Relaxed structures: BaVNiSb2

In BaVNiSb2, a fraction x of the Ba atoms was replaced by Ca. Every composition used one cell of 10 atoms with 2 of these sites, and the atoms and the lattice relaxed.

BaVNiSb2 (I-4m2), spin-polarized, relaxed in r2SCAN+rVV10:
{"group": "I-4m2", "cell": {"a": 4.295, "c": 13.529}, "sites": [["Ba", "2a", 0, 0, 0], ["Ni", "2d", 0, 0.5, 0.75], ["Sb", "4e", 0, 0, 0.3584], ["V", "2c", 0, 0.5, 0.25]]}

BaCaV2Ni2Sb4 (C222), spin-polarized, relaxed in PBEsol:
{"group": "C222", "cell": {"a": 5.956, "b": 12.731, "c": 5.971}, "sites": [["Ba", "2c", 0, 0.5, 0.5], ["Ca", "2a", 0, 0, 0], ["Ni", "4k", 0.25, 0.25, 0.7544], ["Sb", "4g", 0, 0.3669, 0], ["Sb", "4h", 0, 0.1365, 0.5], ["V", "4k", 0.25, 0.25, 0.2452]]}

BaCaV2Ni2Sb4 (C222), spin-polarized, relaxed in r2SCAN+rVV10:
{"group": "C222", "cell": {"a": 6.051, "b": 12.73, "c": 6.068}, "sites": [["Ba", "2c", 0, 0.5, 0.5], ["Ca", "2a", 0, 0, 0], ["Ni", "4k", 0.25, 0.25, 0.7543], ["Sb", "4g", 0, 0.3667, 0], ["Sb", "4h", 0, 0.1367, 0.5], ["V", "4k", 0.25, 0.25, 0.2455]]}

CaVNiSb2 (F222), spin-polarized, relaxed in r2SCAN:
{"group": "F222", "cell": {"a": 6.014, "b": 6.015, "c": 12.163}, "sites": [["Ca", "4a", 0, 0, 0], ["Ni", "4c", 0.25, 0.25, 0.25], ["Sb", "8g", 0, 0, 0.3715], ["V", "4d", 0.25, 0.25, 0.75]]}

CaVNiSb2 (started in F222), spin-polarized, relaxed in PBEsol:
{"group": "I-4m2", "cell": {"a": 4.182, "c": 12.076}, "sites": [["Ca", "2a", 0, 0, 0], ["Ni", "2c", 0, 0.5, 0.25], ["Sb", "4e", 0, 0, 0.3718], ["V", "2d", 0, 0.5, 0.75]]}
